Relaxed structures from a DFT study of these cases:
- Ru (P63/mmc)
- pseudomorphic Ru on Cu(100)

They can include metastable forms and reference structures, such as a clean host or a free molecule. Learned potentials proposed many of the starting structures, and made any amorphous part.

Whole layers (Cu9Ru), relaxed in r2SCAN+rVV10 with the first 2 atoms held:
10
Lattice="2.5177 0 0 0 2.5177 0 0 0 36.2" pbc="T T F"
Cu 0 0 2
Cu 1.259 1.259 3.78
Cu 0 0 5.57
Cu 1.259 1.259 7.357
Cu 0 0 9.142
Cu 1.259 1.259 10.927
Cu 0 0 12.709
Cu 1.259 1.259 14.488
Cu 0 0 16.289
Ru 1.259 1.259 18.242

Whole layers (Cu9Ru), relaxed in PBEsol with the first 2 atoms held:
10
Lattice="2.52 0 0 0 2.52 0 0 0 36.2326" pbc="T T F"
Cu 0 0 2.002
Cu 1.26 1.26 3.784
Cu 0 0 5.572
Cu 1.26 1.26 7.36
Cu 0 0 9.147
Cu 1.26 1.26 10.933
Cu 0 0 12.716
Cu 1.26 1.26 14.497
Cu 0 0 16.299
Ru 1.26 1.26 18.235

Whole layers (Cu9Ru), relaxed in rev-vdW-DF2 with the first 2 atoms held:
10
Lattice="2.5511 0 0 0 2.5511 0 0 0 36.68" pbc="T T F"
Cu 0 0 2.026
Cu 1.276 1.276 3.83
Cu 0 0 5.64
Cu 1.276 1.276 7.449
Cu 0 0 9.257
Cu 1.276 1.276 11.064
Cu 0 0 12.868
Cu 1.276 1.276 14.67
Cu 0 0 16.492
Ru 1.276 1.276 18.448

Whole layers (Cu9Ru), relaxed in RPBE with the first 2 atoms held:
10
Lattice="2.5973 0 0 0 2.5973 0 0 0 37.3439" pbc="T T F"
Cu 0 0 2.063
Cu 1.299 1.299 3.9
Cu 0 0 5.744
Cu 1.299 1.299 7.587
Cu 0 0 9.429
Cu 1.299 1.299 11.269
Cu 0 0 13.108
Cu 1.299 1.299 14.943
Cu 0 0 16.802
Ru 1.299 1.299 18.765

Whole layers (Cu9Ru2, net moment 0.5 μB), relaxed in r2SCAN+rVV10 with the first 2 atoms held:
11
Lattice="2.5177 0 0 0 2.5177 0 0 0 36.2" pbc="T T F"
Cu 0 0 2
Cu 1.259 1.259 3.78
Cu 0 0 5.568
Cu 1.259 1.259 7.354
Cu 0 0 9.137
Cu 1.259 1.259 10.92
Cu 0 0 12.7
Cu 1.259 1.259 14.478
Cu 0 0 16.262
Ru 1.259 1.259 18.23
Ru 0 0 20.114

Whole layers (Cu9Ru2), relaxed in PBEsol with the first 2 atoms held:
11
Lattice="2.52 0 0 0 2.52 0 0 0 36.2326" pbc="T T F"
Cu 0 0 2.002
Cu 1.26 1.26 3.784
Cu 0 0 5.571
Cu 1.26 1.26 7.357
Cu 0 0 9.142
Cu 1.26 1.26 10.926
Cu 0 0 12.708
Cu 1.26 1.26 14.487
Cu 0 0 16.275
Ru 1.26 1.26 18.234
Ru 0 0 20.102

Whole layers (Cu9Ru2), relaxed in rev-vdW-DF2 with the first 2 atoms held:
11
Lattice="2.5511 0 0 0 2.5511 0 0 0 36.68" pbc="T T F"
Cu 0 0 2.026
Cu 1.276 1.276 3.83
Cu 0 0 5.639
Cu 1.276 1.276 7.447
Cu 0 0 9.253
Cu 1.276 1.276 11.058
Cu 0 0 12.861
Cu 1.276 1.276 14.661
Cu 0 0 16.468
Ru 1.276 1.276 18.441
Ru 0 0 20.31

Whole layers (Cu9Ru2), relaxed in RPBE with the first 2 atoms held:
11
Lattice="2.5973 0 0 0 2.5973 0 0 0 37.3439" pbc="T T F"
Cu 0 0 2.063
Cu 1.299 1.299 3.9
Cu 0 0 5.744
Cu 1.299 1.299 7.587
Cu 0 0 9.427
Cu 1.299 1.299 11.267
Cu 0 0 13.105
Cu 1.299 1.299 14.939
Cu 0 0 16.78
Ru 1.299 1.299 18.777
Ru 0 0 20.62

Whole layers (Cu9Ru3), relaxed in r2SCAN+rVV10 with the first 2 atoms held:
12
Lattice="2.5177 0 0 0 2.5177 0 0 0 36.2" pbc="T T F"
Cu 0 0 2
Cu 1.259 1.259 3.78
Cu 0 0 5.567
Cu 1.259 1.259 7.352
Cu 0 0 9.134
Cu 1.259 1.259 10.917
Cu 0 0 12.697
Cu 1.259 1.259 14.472
Cu 0 0 16.252
Ru 1.259 1.259 18.217
Ru 0 0 20.163
Ru 1.259 1.259 22.141

Whole layers (Cu9Ru3), relaxed in PBEsol with the first 2 atoms held:
12
Lattice="2.52 0 0 0 2.52 0 0 0 36.2326" pbc="T T F"
Cu 0 0 2.002
Cu 1.26 1.26 3.784
Cu 0 0 5.571
Cu 1.26 1.26 7.357
Cu 0 0 9.141
Cu 1.26 1.26 10.926
Cu 0 0 12.708
Cu 1.26 1.26 14.485
Cu 0 0 16.269
Ru 1.26 1.26 18.226
Ru 0 0 20.16
Ru 1.26 1.26 22.12

Whole layers (Cu9Ru3), relaxed in rev-vdW-DF2 with the first 2 atoms held:
12
Lattice="2.5511 0 0 0 2.5511 0 0 0 36.68" pbc="T T F"
Cu 0 0 2.026
Cu 1.276 1.276 3.83
Cu 0 0 5.641
Cu 1.276 1.276 7.45
Cu 0 0 9.257
Cu 1.276 1.276 11.063
Cu 0 0 12.867
Cu 1.276 1.276 14.667
Cu 0 0 16.469
Ru 1.276 1.276 18.439
Ru 0 0 20.374
Ru 1.276 1.276 22.339

Whole layers (Cu9Ru3), relaxed in RPBE with the first 2 atoms held:
12
Lattice="2.5973 0 0 0 2.5973 0 0 0 37.3439" pbc="T T F"
Cu 0 0 2.063
Cu 1.299 1.299 3.9
Cu 0 0 5.741
Cu 1.299 1.299 7.581
Cu 0 0 9.419
Cu 1.299 1.299 11.257
Cu 0 0 13.092
Cu 1.299 1.299 14.925
Cu 0 0 16.76
Ru 1.299 1.299 18.747
Ru 0 0 20.677
Ru 1.299 1.299 22.631

Whole layers (Cu9Ru), relaxed in r2SCAN+rVV10 with the first 2 atoms held:
10
Lattice="2.5177 0 0 0 2.5177 0 0 0 36.2" pbc="T T F"
Cu 0 0 2
Cu 1.259 1.259 3.78
Cu 0 0 5.568
Cu 1.259 1.259 7.355
Cu 0 0 9.135
Cu 1.259 1.259 10.917
Cu 0 0 12.695
Cu 1.259 1.259 14.488
Ru 0 0 16.456
Cu 1.259 1.259 18.364

Whole layers (Cu9Ru), relaxed in PBEsol with the first 2 atoms held:
10
Lattice="2.52 0 0 0 2.52 0 0 0 36.2326" pbc="T T F"
Cu 0 0 2.002
Cu 1.26 1.26 3.784
Cu 0 0 5.569
Cu 1.26 1.26 7.354
Cu 0 0 9.134
Cu 1.26 1.26 10.917
Cu 0 0 12.695
Cu 1.26 1.26 14.492
Ru 0 0 16.448
Cu 1.26 1.26 18.343

Whole layers (Cu9Ru), relaxed in rev-vdW-DF2 with the first 2 atoms held:
10
Lattice="2.5511 0 0 0 2.5511 0 0 0 36.68" pbc="T T F"
Cu 0 0 2.026
Cu 1.276 1.276 3.83
Cu 0 0 5.639
Cu 1.276 1.276 7.447
Cu 0 0 9.25
Cu 1.276 1.276 11.055
Cu 0 0 12.855
Cu 1.276 1.276 14.67
Ru 0 0 16.64
Cu 1.276 1.276 18.552

Whole layers (Cu9Ru), relaxed in RPBE with the first 2 atoms held:
10
Lattice="2.5973 0 0 0 2.5973 0 0 0 37.3439" pbc="T T F"
Cu 0 0 2.063
Cu 1.299 1.299 3.9
Cu 0 0 5.741
Cu 1.299 1.299 7.582
Cu 0 0 9.417
Cu 1.299 1.299 11.254
Cu 0 0 13.086
Cu 1.299 1.299 14.935
Ru 0 0 16.916
Cu 1.299 1.299 18.828
